Relaxed point defects in AlIn4As3Se3 (Pmm2)

Each is one defect in a periodic cell, named by the atoms that it adds and removes. Nearby atoms may have rearranged, and its site needn't be the most stable one. Unless it was free, the lattice is the bulk crystal's, which may come from another functional.

One interstitial As atom (Al5As16In20Se15, charge -2, atomic moments summing to 0.5 μB), relaxed in r2SCAN:
56
Lattice="8.3545 0 -5.9408 0 12.4955 0 4.1773 0 11.8816" pbc="T T T"
In 8.337 8.193 -5.846
Se 6.304 8.136 -4.154
Se 6.412 4.394 -3.957
In 6.265 2.023 -2.959
In 6.269 10.449 -2.942
Se 8.705 6.148 -1.52
Se 4.463 6.179 -1.49
As 8.395 1.932 -1.423
As 4.166 1.982 -1.39
As 4.155 10.433 -1.391
As 8.39 10.397 -1.426
Al 8.396 12.413 -0.052
In 8.319 4.151 0.009
In 4.173 8.193 0.019
In 8.403 8.155 -0.018
Al 4.169 12.461 -0.024
In 4.064 4.202 0.095
As 10.473 12.264 1.265
As 6.297 12.445 1.261
As 2.077 12.487 1.309
Se 1.946 4.243 1.511
Se 10.598 8.1 1.491
Se 10.445 4.107 1.595
Se 6.255 4.242 1.643
Se 6.306 8.114 1.613
Se 2.136 8.101 1.713
In 10.391 1.761 2.938
In 2.124 2.128 2.901
In 2.123 10.42 2.915
In 6.368 10.403 2.91
In 6.367 1.957 2.983
In 10.444 10.256 3.02
Se 8.877 7.197 3.925
As 8.816 4.779 4.334
Se 4.725 6.133 4.423
As 4.252 10.446 4.442
As 4.208 1.942 4.491
As 8.387 2.049 4.589
As 8.358 10.498 4.604
In 11.287 4.423 5.329
In 4.28 8.207 5.816
Al 8.336 0.042 5.892
In 4.197 4.154 5.94
Al 4.202 12.429 5.886
Al 12.479 0.019 5.951
In 8.342 8.283 6.129
In 8.201 5.181 6.871
As 6.25 0 7.278
As 10.403 12.473 7.282
Se 6.204 8.183 7.682
Se 5.937 4.319 7.931
In 6.211 10.464 8.946
In 6.171 1.986 9.023
As 4.046 2.034 10.541
Se 4.572 6.234 10.468
As 4.152 10.446 10.566

One interstitial Al atom (Al6As15In20Se15, charge +3), loosely relaxed in r2SCAN:
56
Lattice="8.3545 0 -5.9408 0 12.4955 0 4.1773 0 11.8816" pbc="T T T"
Se 6.3 4.144 -4.311
Se 6.319 8.178 -4.265
In 6.327 1.911 -2.81
In 6.308 10.437 -2.81
In 6.333 6.13 -2.589
As 4.168 1.932 -1.351
Se 4.058 6.171 -1.393
Se 8.554 6.015 -1.265
As 4.175 10.396 -1.314
As 8.413 10.399 -1.286
As 8.404 2.052 -1.242
In 0.209 4.196 0.036
In 0.19 8.186 0.053
Al 0.045 12.444 0.063
Al 4.193 12.424 0.08
Al 8.404 12.46 0.087
In 4.264 4.038 0.19
Al 8.381 4.055 0.214
In 4.243 8.282 0.228
In 8.418 8.253 0.247
As 2.109 12.447 1.416
As 6.294 12.408 1.384
As 10.49 12.429 1.411
Se 6.436 4.272 1.665
Se 10.317 4.271 1.656
Se 2.187 4.307 1.794
Se 6.315 8.012 1.818
Se 10.495 8.034 1.825
Se 2.146 8.059 1.819
In 6.312 1.961 3.032
In 10.436 2.01 3.028
In 2.121 1.993 3.076
In 2.145 10.391 3.058
In 6.293 10.376 3.064
In 10.479 10.365 3.05
Se 4.117 6.199 4.464
Se 8.62 6.175 4.461
As 8.376 1.946 4.633
As 4.225 1.978 4.612
As 4.213 10.397 4.647
As 8.392 10.407 4.632
In 4.136 4.207 6.019
In 8.175 4.204 5.952
In 8.231 8.153 5.966
Al 4.214 12.443 5.991
Al 8.382 12.425 6.028
In 4.187 8.165 6.06
As 6.295 12.424 7.333
As 10.49 12.422 7.352
Se 6.218 4.328 7.7
Se 6.279 8.036 7.712
In 6.252 1.999 8.936
In 6.278 10.36 8.951
Se 4.391 6.196 10.387
As 4.186 1.973 10.544
As 4.215 10.416 10.566

One interstitial In atom (Al5As15In21Se15, charge +3), loosely relaxed in r2SCAN:
56
Lattice="8.3545 0 -5.9408 0 12.4955 0 4.1773 0 11.8816" pbc="T T T"
Al 8.37 12.483 -5.881
In 8.373 4.115 -5.753
In 8.362 8.352 -5.747
Se 6.276 4.385 -4.178
Se 6.266 8.089 -4.172
In 6.251 2.026 -2.923
In 6.246 10.449 -2.922
Se 4.07 6.233 -1.502
Se 8.584 6.235 -1.52
As 8.344 2.003 -1.356
As 8.341 10.467 -1.356
As 4.177 2.025 -1.332
As 4.173 10.445 -1.329
In 8.164 4.257 -0.028
In 8.158 8.214 -0.027
Al 4.168 12.484 0.027
Al 8.337 12.483 0.037
In 4.138 4.255 0.077
In 4.131 8.213 0.076
As 2.096 12.487 1.388
As 6.257 12.483 1.356
As 10.444 12.477 1.354
Se 10.441 4.212 1.605
Se 10.437 8.248 1.607
Se 6.229 4.383 1.734
Se 6.224 8.089 1.732
Se 2.084 4.379 1.773
Se 2.08 8.098 1.773
In 2.083 2.061 3.02
In 6.233 2.053 2.967
In 2.08 10.417 3.017
In 6.23 10.416 2.968
In 10.443 1.964 3.071
In 10.44 10.495 3.072
In 10.462 6.227 3.308
Se 4.349 6.228 4.414
Se 8.188 6.23 4.513
As 4.178 2.004 4.588
As 8.317 2.006 4.571
As 4.173 10.456 4.588
As 8.315 10.459 4.573
In 4.335 4.234 5.952
In 4.325 8.224 5.952
Al 4.194 12.478 5.973
Al 8.343 12.481 5.972
In 8.382 4.114 6.118
In 8.373 8.35 6.119
As 6.265 12.481 7.311
As 10.434 12.485 7.288
Se 6.295 4.361 7.715
Se 6.287 8.109 7.715
In 6.294 2.031 8.957
In 6.29 10.437 8.96
As 4.196 2 10.53
Se 4.381 6.237 10.458
As 4.192 10.467 10.535

One interstitial In atom (Al5As15In21Se15, charge +1), relaxed in r2SCAN:
56
Lattice="8.3545 0 -5.9408 0 12.4955 0 4.1773 0 11.8816" pbc="T T T"
In 8.358 4.218 -5.83
In 8.382 8.364 -5.789
Se 6.246 4.362 -4.184
Se 6.243 8.113 -4.241
In 6.216 2.006 -2.986
In 6.249 10.421 -2.944
Se 8.339 6.271 -1.6
Se 4.182 6.221 -1.518
As 4.152 2.015 -1.378
As 8.318 1.951 -1.447
As 4.157 10.43 -1.372
As 8.348 10.427 -1.375
In 8.201 4.222 -0.147
In 8.312 8.191 0.043
Al 4.164 12.469 -0.023
Al 8.355 12.456 -0.014
In 4.148 4.242 0.055
In 4.155 8.2 0.06
Se 10.422 4.135 1.343
As 6.261 12.431 1.297
As 2.082 12.456 1.327
As 10.438 12.472 1.339
Se 2.091 4.347 1.742
Se 6.27 4.319 1.666
Se 6.246 8.096 1.701
Se 10.418 8.072 1.717
Se 2.101 8.127 1.761
In 6.268 1.997 2.905
In 2.08 2.024 2.957
In 10.427 2.037 3.014
In 2.094 10.428 3.01
In 6.221 10.393 2.97
In 10.419 10.396 2.962
In 10.426 5.266 3.943
Se 4.142 6.268 4.358
As 4.196 1.957 4.491
As 8.325 10.482 4.529
As 8.307 2.022 4.554
Se 7.937 6.35 4.552
As 4.167 10.431 4.598
In 4.289 4.216 5.81
Al 4.175 12.474 5.941
Al 8.328 12.487 5.919
Al 12.519 12.49 5.947
In 4.177 8.188 6.008
In 8.33 4.211 6.052
In 8.295 8.373 6.084
As 6.256 12.48 7.277
As 10.412 12.457 7.253
Se 6.21 4.336 7.647
Se 6.227 8.139 7.71
In 6.25 2.031 8.92
In 6.24 10.446 8.948
As 4.179 2.02 10.517
Se 4.559 6.356 10.476
As 4.138 10.489 10.498

One interstitial In atom (Al5As15In21Se15, charge +2, atomic moments summing to 0.6 μB), relaxed in r2SCAN:
56
Lattice="8.3545 0 -5.9408 0 12.4955 0 4.1773 0 11.8816" pbc="T T T"
Al 8.348 12.46 -5.912
In 8.367 4.109 -5.766
In 8.369 8.317 -5.744
Se 6.248 4.348 -4.212
Se 6.252 8.059 -4.186
In 6.23 1.994 -2.965
In 6.233 10.423 -2.956
Se 8.482 6.219 -1.577
Se 4.031 6.217 -1.526
As 4.159 2.001 -1.366
As 8.324 1.978 -1.403
As 4.158 10.42 -1.36
As 8.328 10.453 -1.398
In 8.169 4.23 -0.064
In 8.168 8.202 -0.054
In 4.12 4.233 0.045
Al 4.155 12.46 -0.007
Al 8.328 12.463 -0.007
In 4.12 8.193 0.06
As 6.25 12.449 1.311
As 10.429 12.463 1.32
As 2.082 12.462 1.352
Se 10.414 4.173 1.541
Se 10.414 8.253 1.55
Se 6.215 4.345 1.687
Se 6.219 8.064 1.697
Se 2.089 4.343 1.762
Se 2.097 8.08 1.781
In 6.227 2.019 2.926
In 6.231 10.388 2.938
In 2.079 2.025 2.995
In 10.427 1.953 3.029
In 2.084 10.406 2.999
In 10.428 10.473 3.035
In 10.44 6.212 3.291
Se 4.311 6.219 4.381
As 8.303 1.981 4.541
Se 8.126 6.211 4.516
As 4.178 1.978 4.551
As 4.179 10.446 4.56
As 8.307 10.423 4.552
In 4.294 4.214 5.914
In 4.293 8.212 5.929
Al 4.18 12.461 5.946
Al 8.315 12.452 5.933
In 8.339 4.098 6.088
In 8.343 8.309 6.113
As 10.405 12.455 7.248
As 6.247 12.456 7.292
Se 6.252 4.329 7.688
Se 6.245 8.085 7.705
In 6.261 2.009 8.938
In 6.259 10.41 8.944
As 4.169 1.985 10.515
Se 4.385 6.219 10.477
As 4.169 10.437 10.526

Se in place of one In atom (Al5As15In19Se16, charge +3), relaxed in r2SCAN:
55
Lattice="8.3545 0 -5.9408 0 12.4955 0 4.1773 0 11.8816" pbc="T T T"
In 8.337 8.203 -5.897
Se 8.334 4.16 -5.812
Se 6.081 4.405 -4.255
Se 6.253 8.089 -4.293
In 6.218 2.082 -3.01
In 6.262 10.408 -3.014
Se 4.816 6.235 -1.571
As 8.372 2.041 -1.488
As 4.167 2.031 -1.41
Se 9.2 6.262 -1.365
As 8.373 10.447 -1.44
As 4.177 10.453 -1.447
Al 8.359 0.013 -0.065
In 4.27 8.226 -0.06
Al 4.185 12.478 -0.06
In 4.344 4.259 -0.031
Al 0.014 12.493 0.041
In 8.457 4.097 0.133
In 8.441 8.383 0.189
As 10.435 0.021 1.309
As 2.119 12.491 1.307
As 6.27 12.494 1.282
Se 2.319 4.401 1.638
Se 2.143 8.092 1.562
Se 6.373 4.375 1.69
Se 6.3 8.127 1.686
Se 10.422 4.353 1.845
Se 10.44 8.187 1.887
In 2.139 2.093 2.89
In 6.296 2.053 2.934
In 2.095 10.392 2.89
In 6.293 10.444 2.949
In 10.369 2.021 3.023
In 10.402 10.545 3.055
Se 8.008 6.273 4.373
As 4.185 2.032 4.509
As 4.164 10.469 4.499
As 8.307 2.013 4.596
Se 3.282 6.264 4.584
As 8.309 10.481 4.607
Al 4.171 0.005 5.908
In 8.242 4.284 5.919
Al 8.325 0.002 5.979
In 8.303 8.22 5.969
In 4.047 4.107 6.096
In 4.062 8.408 6.118
As 6.221 0.031 7.292
As 10.445 0.002 7.266
Se 6.172 4.452 7.603
Se 6.191 8.108 7.643
In 6.282 2.15 8.873
In 6.24 10.438 8.895
As 4.174 2.077 10.491
Se 4.107 5.913 10.465
As 4.174 10.463 10.504

Se in place of one In atom (Al5As15In19Se16, charge +1), relaxed in r2SCAN:
55
Lattice="8.3545 0 -5.9408 0 12.4955 0 4.1773 0 11.8816" pbc="T T T"
Al 8.336 0.04 -5.928
In 8.338 8.234 -5.905
Se 6.268 4.38 -4.256
Se 6.262 8.152 -4.236
In 6.265 2.085 -3.02
In 6.237 10.44 -2.959
Se 4.277 6.294 -1.607
Se 8.418 6.232 -1.545
As 8.405 1.971 -1.389
As 4.204 2.082 -1.366
As 8.331 10.405 -1.376
As 4.134 10.502 -1.383
Al 4.194 0.037 -0.014
In 8.408 4.279 0.041
In 0.042 4.352 0.048
In 4.135 4.362 0.015
In 4.161 8.242 0.001
Al 8.405 12.406 0.007
In 8.342 8.185 0.074
As 6.285 12.481 1.306
As 2.095 12.411 1.398
As 10.449 12.482 1.373
Se 6.28 4.345 1.638
Se 10.439 4.351 1.734
Se 2.106 4.635 1.668
Se 2.09 8.09 1.667
Se 6.233 8.124 1.685
Se 10.447 8.134 1.71
In 6.247 2.067 2.905
Se 2.086 2.037 3.017
In 10.441 2.057 3.023
In 2.086 10.316 3.027
In 6.28 10.408 2.962
In 10.45 10.413 3.018
Se 4.209 6.236 4.396
Se 8.355 6.262 4.408
As 4.109 1.98 4.543
As 8.299 2.046 4.553
As 4.193 10.411 4.56
As 8.345 10.452 4.57
Al 8.33 0.004 5.908
Al 4.138 12.416 5.942
In 4.12 4.293 5.992
In 8.345 4.287 5.979
In 4.191 8.191 6.012
In 8.342 8.221 6.007
As 6.242 0.028 7.251
As 10.416 0.003 7.265
Se 6.228 4.331 7.606
Se 6.264 8.13 7.671
In 6.272 2.065 8.931
In 6.238 10.447 8.888
Se 4.153 6.29 10.303
As 4.194 2.076 10.542
As 4.197 10.491 10.535

Se in place of one In atom (Al5As15In19Se16, charge +2, atomic moments summing to 0.6 μB), relaxed in r2SCAN:
55
Lattice="8.3545 0 -5.9408 0 12.4955 0 4.1773 0 11.8816" pbc="T T T"
In 8.353 8.198 -5.933
Se 6.264 8.112 -4.309
Se 6.004 4.485 -4.11
In 6.233 2.123 -2.997
In 6.262 10.425 -3.025
As 8.403 2.023 -1.499
Se 4.759 6.215 -1.515
As 8.373 10.44 -1.451
As 4.189 2.033 -1.387
Se 9.23 6.245 -1.367
As 4.193 10.45 -1.428
Al 8.362 0.002 -0.075
Al 0.031 0.025 0.024
In 4.252 8.217 -0.034
Al 4.196 12.482 -0.049
In 8.472 4.068 0.13
In 4.25 4.252 0.052
In 8.456 8.373 0.172
As 2.129 0.003 1.311
As 6.288 0.005 1.296
As 10.44 12.483 1.284
Se 2.128 8.099 1.586
Se 2.277 4.418 1.691
Se 6.387 4.363 1.673
Se 6.317 8.131 1.682
Se 10.433 4.315 1.84
Se 10.445 8.176 1.875
In 2.164 2.137 2.857
In 2.103 10.404 2.888
In 10.424 1.968 3.014
In 6.325 2.066 2.958
In 6.311 10.444 2.952
In 10.429 10.531 3.047
Se 7.9 6.249 4.419
As 4.195 1.999 4.508
As 4.179 10.446 4.502
As 8.355 2.029 4.599
Se 3.311 6.247 4.598
As 8.336 10.479 4.603
Se 12.15 4.219 5.811
Al 4.194 12.478 5.91
Al 8.354 0.008 5.968
In 8.271 4.281 5.988
In 8.307 8.216 5.97
In 4.066 4.071 6.101
In 4.088 8.38 6.124
As 6.255 0.008 7.279
As 10.464 0.032 7.27
Se 6.162 4.417 7.627
Se 6.209 8.109 7.663
In 6.314 2.109 8.882
In 6.256 10.441 8.911
Se 4.018 6.088 10.309
As 4.209 2.051 10.449
As 4.189 10.479 10.514

As in place of one Al atom (Al4As16In20Se15, charge +2), relaxed in r2SCAN:
55
Lattice="8.3545 0 -5.9408 0 12.4955 0 4.1773 0 11.8816" pbc="T T T"
In 8.361 4.329 -5.824
In 8.354 8.164 -5.828
Se 6.253 4.391 -4.23
Se 6.248 8.11 -4.232
In 6.31 2.137 -2.937
In 6.309 10.362 -2.936
Se 4.171 6.243 -1.57
Se 8.425 6.242 -1.508
As 4.184 2.045 -1.403
As 4.182 10.449 -1.404
As 8.357 2.062 -1.336
As 8.358 10.432 -1.338
Al 4.2 -0.001 -0.086
In 4.214 4.292 0.031
In 4.205 8.198 0.028
Al 8.338 12.494 -0.022
In 8.368 4.301 0.104
In 8.364 8.188 0.098
As 6.241 0.002 1.322
As 10.447 0 1.297
As 2.087 0.01 1.358
Se 2.117 4.392 1.691
Se 6.262 4.38 1.718
Se 2.111 8.116 1.689
Se 6.259 8.118 1.712
Se 10.472 8.137 1.743
Se 10.475 4.359 1.75
In 10.385 2.039 2.942
In 10.382 10.455 2.941
In 2.061 2.148 3.011
In 6.255 2.075 2.954
In 2.062 10.365 3.005
In 6.255 10.421 2.951
Se 4.188 6.247 4.394
Se 8.34 6.248 4.408
As 4.175 2.041 4.543
As 4.174 10.458 4.541
As 8.34 2.056 4.555
As 8.338 10.44 4.556
Al 4.18 0.001 5.887
Al 8.359 0.001 5.85
In 4.162 4.283 5.977
In 8.334 4.287 5.996
In 4.16 8.215 5.974
In 8.326 8.208 5.996
As 6.284 0.003 7.23
As 10.46 0.003 7.301
Se 6.237 4.362 7.654
Se 6.233 8.138 7.656
In 6.32 2.052 8.862
In 6.317 10.448 8.861
Se 4.136 6.244 10.334
As 4.182 2.063 10.481
As 4.179 10.434 10.481
As 4.193 0.001 11.837

As in place of one In atom (Al5As16In19Se15, charge +2), relaxed in r2SCAN:
55
Lattice="8.3545 0 -5.9408 0 12.4955 0 4.1773 0 11.8816" pbc="T T T"
In 8.25 4.241 -5.857
In 8.315 8.236 -5.841
Se 6.214 4.408 -4.201
Se 6.223 8.147 -4.211
In 6.263 2.074 -3.046
In 6.224 10.439 -2.944
Se 8.36 6.272 -1.571
As 8.452 2.016 -1.475
Se 4.081 6.223 -1.481
As 4.205 2.053 -1.403
As 8.324 10.429 -1.375
As 4.115 10.489 -1.365
Al 4.224 0.043 -0.029
In 8.454 4.324 0.007
Al 8.427 12.445 -0.031
In 4.266 4.248 0.052
In 4.163 8.243 0.051
In 8.368 8.206 0.077
As 6.31 0.019 1.279
As 2.095 0.021 1.404
As 10.457 0.002 1.35
Se 6.344 4.368 1.663
Se 10.452 4.38 1.719
Se 2.082 8.146 1.708
Se 6.255 8.132 1.688
Se 10.471 8.142 1.711
Se 2.098 4.096 1.842
In 6.281 2.072 2.899
In 6.295 10.429 2.934
As 2.097 1.983 2.985
In 10.414 2.072 2.986
In 10.456 10.429 3.01
In 2.087 10.372 3.055
Se 4.2 6.271 4.352
Se 8.437 6.278 4.398
As 4.086 2.024 4.458
As 4.215 10.449 4.544
As 8.306 2.061 4.562
As 8.346 10.471 4.556
Al 8.323 0.013 5.906
Al 12.487 0.034 5.934
In 4.107 4.334 5.948
Al 4.141 12.457 5.912
In 8.317 4.312 5.968
In 4.191 8.216 5.986
In 8.332 8.241 5.991
As 6.235 0.051 7.246
As 10.411 12.484 7.262
Se 6.201 4.362 7.58
Se 6.256 8.141 7.655
In 6.258 2.103 8.906
In 6.229 10.455 8.881
As 4.168 2.049 10.504
Se 4.326 6.223 10.45
As 4.198 10.47 10.547

Al in place of one Se atom (Al6As15In20Se14, charge +1), relaxed in r2SCAN:
55
Lattice="8.3545 0 -5.9408 0 12.4955 0 4.1773 0 11.8816" pbc="T T T"
Se 6.362 4.413 -4.12
Se 6.376 8.055 -4.094
In 6.335 2.004 -2.95
In 6.341 10.471 -2.928
Al 6.905 6.267 -1.806
As 8.418 1.939 -1.417
As 4.199 2.019 -1.416
Se 4.475 6.245 -1.417
As 4.199 10.45 -1.405
As 8.416 10.553 -1.386
In 8.151 4.305 -0.302
In 8.141 8.196 -0.253
Al 8.403 0.006 0.033
Al 4.223 12.486 -0.021
In 0.063 4.256 0.054
In 0.066 8.226 0.059
In 4.244 4.121 0.169
In 4.237 8.353 0.19
As 2.105 12.489 1.254
As 10.465 0.003 1.39
As 6.298 12.494 1.355
Se 10.263 4.382 1.497
Se 10.27 8.107 1.522
Se 2.124 4.345 1.727
Se 6.304 4.338 1.738
Se 2.113 8.144 1.745
Se 6.29 8.153 1.773
In 10.391 2.159 2.914
In 10.39 10.341 2.918
In 2.136 1.999 2.955
In 6.292 2.054 3.015
In 6.29 10.443 3.028
In 2.127 10.493 2.97
Se 4.048 6.246 4.388
Se 8.582 6.241 4.485
As 4.192 2.011 4.572
As 8.382 2.05 4.605
As 8.383 10.429 4.617
As 4.187 10.481 4.583
Al 8.365 12.49 5.945
Al 4.18 0.001 5.966
In 4.1 4.26 5.963
In 4.095 8.227 5.97
In 8.33 4.278 6.05
In 8.328 8.196 6.058
As 10.456 12.479 7.248
As 6.28 12.491 7.294
Se 6.217 4.373 7.638
Se 6.215 8.11 7.643
In 6.247 2.073 8.917
In 6.251 10.411 8.919
Se 4.472 6.244 10.383
As 4.133 2.058 10.471
As 4.135 10.424 10.474
Al 4.169 12.489 11.817

Al in place of one Se atom (Al6As15In20Se14, charge +3), loosely relaxed in r2SCAN:
55
Lattice="8.3545 0 -5.9408 0 12.4955 0 4.1773 0 11.8816" pbc="T T T"
Se 6.346 4.363 -4.184
Se 6.365 8.077 -4.147
In 6.317 1.989 -2.876
In 6.307 10.472 -2.884
Al 6.474 6.194 -2.465
Se 4.269 6.228 -1.508
As 4.163 2.004 -1.397
As 8.409 10.423 -1.361
As 4.166 10.463 -1.39
As 8.402 2.103 -1.337
In 8.288 4.511 -0.087
In 0.154 4.258 0.008
In 8.342 8.131 0.044
In 0.155 8.209 0.016
Al 4.188 12.486 0.018
Al 8.399 0.013 0.051
In 4.238 4.111 0.15
In 4.243 8.347 0.143
As 2.087 0.002 1.332
As 6.289 12.488 1.342
As 10.483 0.002 1.363
Se 10.369 4.438 1.628
Se 2.142 4.383 1.732
Se 6.298 4.408 1.719
Se 2.149 8.1 1.735
Se 6.292 8.069 1.748
Se 10.43 8.065 1.691
In 10.408 2.133 2.93
In 2.119 2.049 2.989
In 6.299 2.061 2.989
In 2.138 10.439 2.974
In 6.306 10.431 3.005
In 10.428 10.391 2.963
Se 3.979 6.245 4.389
Se 8.632 6.239 4.454
As 4.203 2.034 4.564
As 8.38 2.033 4.589
As 8.388 10.445 4.609
As 4.205 10.454 4.571
Al 4.203 0.001 5.933
In 4.13 4.269 5.97
In 8.216 4.273 5.966
In 4.155 8.215 5.97
In 8.24 8.196 5.983
Al 8.367 12.492 5.969
As 6.279 12.489 7.287
As 10.468 12.483 7.293
Se 6.221 4.389 7.656
Se 6.235 8.091 7.662
In 6.232 2.063 8.907
In 6.239 10.419 8.906
Se 4.439 6.238 10.325
As 4.14 2.04 10.49
As 4.16 10.438 10.509
Al 4.186 12.49 11.866

Al in place of one Se atom (Al6As15In20Se14, charge +5), loosely relaxed in r2SCAN:
55
Lattice="8.3545 0 -5.9408 0 12.4955 0 4.1773 0 11.8816" pbc="T T T"
In 8.116 4.11 -5.737
In 8.103 8.377 -5.73
Se 6.188 4.354 -4.007
Se 6.176 8.134 -3.999
In 6.215 1.972 -2.869
In 6.187 10.522 -2.88
Se 3.576 6.237 -1.475
As 8.305 10.458 -1.356
As 4.105 2.026 -1.324
As 8.329 2.061 -1.34
As 4.092 10.452 -1.315
In 8.474 4.426 -0.112
In 4.25 4.296 -0.005
In 4.221 8.181 0.004
In 8.422 8.157 -0.028
Al 4.129 12.491 0.047
Al 8.365 0.009 0.067
As 6.251 0 1.322
As 10.494 -0.001 1.298
As 2.028 12.492 1.338
Se 10.475 4.398 1.643
Se 6.357 4.475 1.574
Se 6.305 8.016 1.624
Se 10.466 8.102 1.655
Se 1.967 4.394 1.762
Se 1.939 8.076 1.79
In 6.299 2.128 2.866
In 10.434 2.065 2.919
In 6.284 10.38 2.882
In 10.429 10.44 2.939
In 2.032 1.991 3.037
In 2.021 10.493 3.035
Al 1.797 6.216 3.539
Se 4.069 6.248 4.345
As 4.212 2.019 4.459
As 8.35 2.031 4.503
As 4.195 10.48 4.467
As 8.341 10.453 4.517
Se 9.201 6.244 4.584
Se 11.615 6.248 4.599
Al 4.225 0.005 5.889
Al 8.325 12.494 5.92
Al 12.492 12.493 5.932
In 4.172 4.124 5.978
In 4.153 8.369 5.974
In 8.439 4.091 6.107
In 8.418 8.384 6.119
As 6.259 -0.001 7.288
As 10.406 0.002 7.272
Se 6.263 4.429 7.56
Se 6.234 8.06 7.57
In 6.262 2.106 8.895
In 6.253 10.388 8.896
As 4.152 2.053 10.478
As 4.153 10.436 10.491

Al in place of one Se atom (Al6As15In20Se14, charge -1), loosely relaxed in r2SCAN:
55
Lattice="8.3545 0 -5.9408 0 12.4955 0 4.1773 0 11.8816" pbc="T T T"
In 8.309 4.25 -5.882
In 8.301 8.229 -5.879
Al 8.35 12.487 -5.917
Se 6.236 4.345 -4.233
Se 6.227 8.145 -4.227
In 6.269 2.021 -2.939
In 6.26 10.473 -2.944
Se 4.332 6.257 -1.511
As 4.159 2.043 -1.371
As 4.148 10.485 -1.38
As 8.294 2.081 -1.305
As 8.287 10.416 -1.312
In 8.478 4.632 -0.195
In 8.479 7.874 -0.22
Al 8.297 0.003 -0.06
Al 4.155 0.01 0.001
In 4.229 4.273 0.086
In 4.23 8.254 0.069
As 10.406 0 1.305
As 6.235 12.486 1.34
As 2.076 -0.001 1.364
Se 6.33 4.36 1.648
Se 6.333 8.131 1.617
Se 2.063 4.379 1.739
Se 2.077 8.122 1.714
Se 10.465 4.337 1.803
Se 10.446 8.149 1.782
In 6.247 2.104 2.916
In 6.243 10.373 2.919
In 1.993 2.032 3.05
In 10.428 2.035 2.98
In 1.995 10.451 3.046
In 10.418 10.451 2.968
Al 1.402 6.262 3.786
Se 8.073 6.249 4.447
As 4.16 2.027 4.54
As 8.317 2.024 4.547
Se 3.869 6.242 4.506
As 4.16 10.458 4.545
As 8.313 10.469 4.546
Al 4.152 12.492 5.926
Al 8.317 12.494 5.921
In 8.333 4.246 5.984
In 8.327 8.25 5.989
In 4.108 4.153 6.098
In 4.11 8.331 6.103
As 10.41 0.001 7.247
As 6.235 -0.001 7.282
Se 6.249 4.352 7.646
Se 6.248 8.138 7.657
In 6.248 2.056 8.942
In 6.232 10.438 8.943
Se 4.12 6.24 10.38
As 4.162 2.011 10.529
As 4.146 10.467 10.528

Al in place of one Se atom (Al6As15In20Se14, charge -3), loosely relaxed in r2SCAN:
55
Lattice="8.3545 0 -5.9408 0 12.4955 0 4.1773 0 11.8816" pbc="T T T"
Se 6.178 4.325 -4.285
Se 6.276 8.17 -4.261
In 6.269 10.48 -2.982
In 6.17 2.102 -2.905
Se 8.564 6.032 -1.675
As 8.404 1.846 -1.533
Se 4.516 6.253 -1.506
As 8.376 10.359 -1.414
As 4.17 10.546 -1.389
As 4.145 2.236 -1.252
In 4.198 8.263 -0.054
Al 8.339 12.417 -0.059
Al 4.12 0.117 -0.031
In 8.365 3.97 -0.036
In 8.344 8.081 -0.029
In 0.408 4.54 0.44
In 3.827 4.571 0.435
As 6.254 12.461 1.286
As 10.445 12.466 1.299
As 2.075 0.171 1.353
Se 10.474 4.256 1.575
Se 2.083 8.096 1.649
Se 10.437 8.095 1.64
Se 6.419 4.291 1.652
Se 6.231 8.14 1.661
Al 2.134 5.385 2.577
In 2.062 2.626 2.661
In 6.264 2.032 2.941
In 10.447 10.406 2.94
In 2.097 10.51 2.881
In 10.533 2.024 3.009
In 6.244 10.425 2.956
Se 4.036 6.058 4.275
As 4.097 1.834 4.409
Se 8.124 6.228 4.433
As 8.363 1.978 4.513
As 8.349 10.436 4.546
As 4.16 10.364 4.553
In 4.181 3.977 5.877
In 4.193 8.097 5.948
In 12.491 8.24 5.893
Al 4.207 12.417 5.911
Al 8.368 12.476 5.929
In 8.357 4.198 5.968
In 8.356 8.205 5.997
As 6.277 0.007 7.29
As 10.444 0.038 7.259
Se 6.193 4.272 7.551
Se 6.288 8.112 7.659
In 6.263 10.426 8.906
In 6.259 2.049 9.025
Se 3.992 6.239 10.349
As 4.172 10.528 10.496
As 4.183 2.227 10.609
Al 4.202 0.115 11.847

Al in place of one Se atom (Al6As15In20Se14, charge +2, atomic moments summing to 0.5 μB), loosely relaxed in r2SCAN:
55
Lattice="8.3545 0 -5.9408 0 12.4955 0 4.1773 0 11.8816" pbc="T T T"
Se 6.275 4.269 -4.263
Se 6.409 7.988 -4.066
In 6.319 1.938 -2.892
In 6.361 10.417 -2.854
Al 6.514 5.969 -2.396
Se 4.274 6.236 -1.497
As 4.162 2.01 -1.398
As 4.193 10.463 -1.388
As 8.387 2.097 -1.342
As 8.434 10.413 -1.297
In 8.135 4.621 -0.323
Al 8.402 0.022 0.024
In 0.121 4.241 -0.003
Al 4.194 12.49 0.017
In 8.447 8.048 0.082
In 0.142 8.203 0.062
In 4.205 4.131 0.152
In 4.28 8.354 0.164
As 2.092 0.007 1.329
As 6.295 12.492 1.339
As 10.48 0.037 1.361
Se 10.25 4.453 1.495
Se 2.103 4.379 1.731
Se 6.29 4.415 1.676
Se 2.17 8.119 1.743
Se 6.308 8.109 1.778
Se 10.526 8.126 1.786
In 10.373 2.197 2.879
In 2.099 2.042 2.996
In 6.292 2.081 2.956
In 6.311 10.439 3.014
In 10.462 10.448 2.986
In 2.122 10.457 2.999
Se 4.023 6.293 4.403
As 4.204 2.054 4.549
Se 8.619 6.241 4.459
As 8.366 2.026 4.57
As 8.404 10.44 4.616
As 4.211 10.484 4.58
Al 4.202 0.028 5.935
In 4.08 4.291 5.957
In 8.186 4.259 5.95
In 8.307 8.191 6.018
In 4.173 8.254 6.003
Al 8.372 12.484 5.967
As 10.469 12.424 7.294
As 6.281 12.493 7.291
Se 6.183 4.385 7.642
Se 6.278 8.103 7.67
In 6.23 2.068 8.909
In 6.259 10.421 8.922
Se 4.403 6.245 10.351
As 4.11 2.04 10.457
As 4.185 10.443 10.538
Al 4.187 0.006 11.867
